Relaxed structures: P21/m PbTi3O7(100) on Fm-3m GeTe(110)

2 cells of PbTi3O7(100) on 3 of GeTe(110), with [010] along [1-1-2]; the film is strained by −4.0% and −4.4% in the plane and +4.0% along its normal. The learned potential PET-MAD placed the film on the substrate, for up to three pairs of terminations. DFT then relaxed up to 6 Å on each side of the interface, with the rest of the substrate held and the rest of the film rigid, and the same atoms of each slab alone.

The interface (33 Ge, 84 O, 12 Pb, 33 Te and 36 Ti atoms), relaxed in r2SCAN+rVV10:
198
Lattice="4.2036 5.9447 0 -8.4071 5.9447 0 0 0 57.6" pbc="T T F"
Te 0.003 2.885 6.716
Te -4.201 8.83 6.716
Te 0.002 8.83 6.716
Ge 0.003 0.172 7.009
Ge -4.2 6.117 7.009
Ge 0.003 6.117 7.009
Ge -2.098 3.04 8.603
Ge 2.106 3.04 8.603
Ge -2.098 8.985 8.603
Te -6.303 5.878 8.846
Te -2.099 5.878 8.846
Te 2.104 5.878 8.846
Te 0 2.919 11.046
Te -4.204 8.864 11.046
Te 0 8.864 11.046
Ge 0.002 0.193 11.129
Ge -4.202 6.138 11.129
Ge 0.002 6.138 11.129
Ge -2.102 2.972 13.082
Ge 2.102 2.972 13.082
Te -6.305 5.945 13.082
Te -2.102 5.945 13.082
Te 2.102 5.945 13.082
Ge -2.102 8.917 13.082
Ge 0 0 15.184
Te -4.204 2.972 15.184
Te 0 2.972 15.184
Ge -4.204 5.945 15.184
Ge 0 5.945 15.184
Te -4.204 8.917 15.184
Ge -2.102 2.972 17.286
Ge 2.102 2.972 17.286
Te -6.305 5.945 17.286
Te -2.102 5.945 17.286
Te 2.102 5.945 17.286
Ge -2.102 8.917 17.286
Ge 0 0 19.387
Te -4.204 2.972 19.387
Te 0 2.972 19.387
Ge -4.204 5.945 19.387
Ge 0 5.945 19.387
Te -4.204 8.917 19.387
Ge -2.102 2.972 21.489
Ge 2.102 2.972 21.489
Te -6.305 5.945 21.489
Te -2.102 5.945 21.489
Te 2.102 5.945 21.489
Ge -2.102 8.917 21.489
Ge -4.196 5.694 23.444
Te -0.006 2.966 23.523
Ge 0.013 5.686 23.456
Te -4.189 8.915 23.525
Te -0.028 8.911 23.521
Ge -4.192 11.639 23.454
Te -6.307 5.907 25.761
Te -2.119 5.929 25.765
Te 2.075 5.916 25.762
Ge -2.194 2.817 25.873
Ge -6.22 8.743 25.872
Ge -2.057 8.763 26.009
Te -0.018 2.955 27.584
Ge -4.2 5.641 27.63
Ge -0.022 5.648 27.622
Ge -4.205 11.56 27.584
Te -4.197 8.883 27.85
Te 0.024 8.893 27.887
Pb 1.829 4.465 30.38
Pb -0.227 1.446 30.607
O -0.581 3.965 30.9
O 1.51 6.918 30.891
O 1.642 2.548 31.575
O 3.575 5.251 31.596
O -2.866 5.553 31.863
O -0.77 8.513 31.869
O -5.731 5.337 32.112
O -3.635 8.317 32.182
Ti -4.36 4.371 32.323
Ti -2.261 7.346 32.349
Ti -1.263 4.423 32.439
Ti 0.835 7.387 32.434
O -2.654 3.167 32.849
O -0.556 6.144 32.879
Ti 1.542 2.458 33.388
Ti 3.615 5.386 33.393
O -7.682 6.721 33.527
O -0.011 3.514 33.562
O 2.099 6.502 33.562
O -5.598 9.7 33.79
O -5.305 7.268 33.977
O -3.204 10.238 33.983
O -4.548 4.505 34.217
Ti -6.138 5.627 34.21
O -2.438 7.467 34.25
Ti -4.028 8.593 34.248
O -1.875 4.84 34.869
O 0.227 7.816 34.872
Ti -3.202 3.551 35.259
Ti -1.086 6.513 35.261
O -1.63 2.44 35.585
O 1.228 2.579 35.565
Ti -0.184 3.637 35.555
O 0.495 5.396 35.576
O 3.391 5.64 35.568
Ti 1.925 6.621 35.555
O -6.277 5.723 36.041
O -4.164 8.686 36.086
O -3.545 3.787 36.97
O -1.443 6.76 36.97
Pb -4.257 6.549 37.214
Pb -2.155 9.522 37.214
Pb 0.504 0.915 37.31
Pb 2.606 3.888 37.31
O -0.211 3.675 37.553
O 1.89 6.648 37.553
O -5.885 7.672 38.414
O -3.783 10.645 38.414
Ti -3.558 3.818 38.948
Ti -1.457 6.791 38.948
O -5.022 4.808 38.963
O -2.155 5.05 38.968
O -2.92 7.78 38.963
O -0.053 8.022 38.968
Ti -0.543 3.908 39.29
Ti 1.559 6.881 39.29
O -1.935 2.661 39.681
O 0.167 5.633 39.681
O 0.766 2.964 40.248
O 2.868 5.936 40.248
Ti -6.097 7.821 40.24
Ti -3.995 10.793 40.24
O -6.91 6.172 40.504
O -4.808 9.144 40.504
O -4.516 6.711 40.798
O -2.414 9.683 40.798
O -3.787 3.974 41.054
Ti -5.334 5.064 41.064
O -1.685 6.946 41.054
Ti -3.232 8.037 41.064
O -1.084 4.278 41.621
O 1.018 7.251 41.621
Ti -2.478 3.035 42.013
Ti -0.376 6.007 42.013
O -0.864 1.889 42.333
O 1.238 4.862 42.333
O -6.406 8.075 42.339
O -4.304 11.047 42.339
Ti 0.538 3.123 42.358
Ti 2.64 6.095 42.358
O -5.544 5.216 42.89
O -3.442 8.188 42.89
O -2.811 3.268 43.75
O -0.709 6.24 43.75
Pb -3.523 6.03 43.993
Pb -1.421 9.002 43.993
Pb -7.168 6.341 44.09
Pb -5.067 9.313 44.09
O 0.523 3.156 44.332
O 2.625 6.128 44.332
O -5.157 7.171 45.231
O -3.055 10.144 45.231
Ti -2.842 3.304 45.736
O -4.283 4.32 45.729
O -1.413 4.52 45.71
Ti -0.74 6.276 45.736
O -2.181 7.292 45.729
O 0.689 7.493 45.71
Ti 0.164 3.406 46.036
Ti 2.266 6.379 46.036
O -1.161 2.114 46.427
O 0.94 5.086 46.427
O 1.513 2.45 47.047
O 3.615 5.423 47.047
Ti -5.297 7.263 47.074
Ti -3.195 10.236 47.074
O -6.126 5.623 47.324
O -4.024 8.595 47.324
O -3.735 6.162 47.628
O -1.633 9.134 47.628
O -3.016 3.424 47.734
O -0.914 6.396 47.734
Ti -4.549 4.508 47.918
Ti -2.447 7.481 47.918
O -0.378 3.788 48.445
O 1.724 6.761 48.445
Ti -1.763 2.538 48.861
Ti 1.334 2.578 48.941
Ti 0.339 5.511 48.861
Ti 3.436 5.551 48.941
O -5.698 7.551 49.116
O -3.596 10.523 49.116
O -0.158 1.405 49.412
O 1.944 4.377 49.412
O -4.551 4.514 49.735
O -2.45 7.486 49.735
O -2.443 3.014 50.407
O -0.341 5.986 50.407
Pb -2.745 5.469 50.871
Pb -0.643 8.442 50.871

The strained slab of P21/m PbTi3O7(100) alone (84 O, 12 Pb and 36 Ti atoms), relaxed in r2SCAN+rVV10:
132
Lattice="4.2036 5.9447 0 -8.4071 5.9447 0 0 0 33.6" pbc="T T F"
Pb -0.298 1.472 6.576
Pb 1.803 4.445 6.575
O -0.6 3.928 7.043
O 1.501 6.9 7.043
O 1.508 2.429 7.705
O 3.61 5.4 7.705
O -2.882 5.537 8.038
O -0.781 8.51 8.038
O -5.749 5.333 8.311
O -3.647 8.306 8.312
Ti -4.376 4.364 8.498
Ti -2.274 7.336 8.499
Ti -1.281 4.406 8.585
Ti 0.821 7.378 8.586
O -2.667 3.156 9.009
O -0.565 6.128 9.01
Ti 1.506 2.432 9.525
Ti 3.607 5.404 9.525
O -0.024 3.516 9.712
O 2.078 6.488 9.712
O -7.71 6.719 9.8
O -5.609 9.692 9.801
O -5.329 7.264 10.128
O -3.227 10.237 10.128
O -4.561 4.493 10.392
Ti -6.154 5.619 10.378
O -2.459 7.465 10.393
Ti -4.052 8.592 10.378
O -1.89 4.834 11.02
O 0.212 7.806 11.019
Ti -3.211 3.539 11.414
Ti -1.109 6.511 11.414
O -1.634 2.425 11.733
O 1.242 2.617 11.713
Ti -0.197 3.636 11.706
O 0.468 5.397 11.733
O 3.344 5.59 11.713
Ti 1.905 6.609 11.706
O -6.295 5.716 12.213
O -4.193 8.689 12.213
O -3.568 3.785 13.12
O -1.466 6.757 13.12
Pb -4.28 6.547 13.363
Pb -2.178 9.519 13.363
Pb 0.482 0.913 13.46
Pb 2.584 3.885 13.46
O -0.234 3.673 13.702
O 1.868 6.645 13.702
O -5.908 7.67 14.563
O -3.806 10.642 14.563
Ti -3.581 3.816 15.097
O -5.045 4.806 15.112
O -2.178 5.047 15.118
Ti -1.48 6.788 15.097
O -2.943 7.778 15.112
O -0.076 8.02 15.118
Ti -0.566 3.906 15.44
Ti 1.536 6.878 15.44
O -1.958 2.658 15.83
O 0.144 5.631 15.83
O 0.743 2.961 16.397
O 2.845 5.934 16.397
Ti -6.12 7.819 16.389
Ti -4.018 10.791 16.389
O -6.933 6.169 16.653
O -4.831 9.142 16.653
O -4.538 6.708 16.947
O -2.437 9.681 16.947
O -3.81 3.971 17.203
Ti -5.356 5.062 17.214
O -1.708 6.944 17.203
Ti -3.255 8.034 17.214
O -1.107 4.276 17.77
O 0.995 7.248 17.77
Ti -2.5 3.032 18.163
Ti -0.398 6.005 18.163
O -0.887 1.887 18.482
Ti 0.515 3.12 18.507
O 1.215 4.859 18.482
Ti 2.617 6.093 18.507
O -6.428 8.073 18.488
O -4.327 11.045 18.488
O -5.567 5.214 19.039
O -3.465 8.186 19.039
O -2.833 3.266 19.899
O -0.732 6.238 19.899
Pb -3.545 6.028 20.142
Pb -1.444 9 20.142
Pb -7.191 6.338 20.239
Pb -5.089 9.311 20.239
O 0.5 3.154 20.481
O 2.602 6.126 20.481
O -5.18 7.169 21.38
O -3.078 10.141 21.38
Ti -2.865 3.301 21.885
O -4.306 4.318 21.878
O -1.436 4.518 21.859
Ti -0.763 6.274 21.885
O -2.204 7.29 21.878
O 0.666 7.49 21.859
Ti 0.141 3.404 22.185
Ti 2.243 6.376 22.185
O -1.184 2.111 22.576
O 0.918 5.084 22.576
O 1.49 2.448 23.196
O 3.592 5.421 23.196
Ti -5.32 7.261 23.223
Ti -3.218 10.233 23.223
O -6.149 5.621 23.473
O -4.047 8.593 23.473
O -3.757 6.159 23.777
O -1.655 9.132 23.777
O -3.039 3.422 23.884
O -0.937 6.394 23.884
Ti -4.572 4.506 24.067
Ti -2.47 7.478 24.067
O -0.401 3.786 24.594
O 1.701 6.758 24.594
Ti -1.786 2.536 25.01
Ti 0.316 5.508 25.01
Ti 1.312 2.576 25.09
Ti 3.413 5.548 25.09
O -5.72 7.549 25.265
O -3.619 10.521 25.265
O -0.181 1.403 25.561
O 1.921 4.375 25.561
O -4.574 4.512 25.885
O -2.472 7.484 25.885
O -2.466 3.011 26.557
O -0.364 5.984 26.557
Pb -2.768 5.467 27.02
Pb -0.666 8.439 27.02
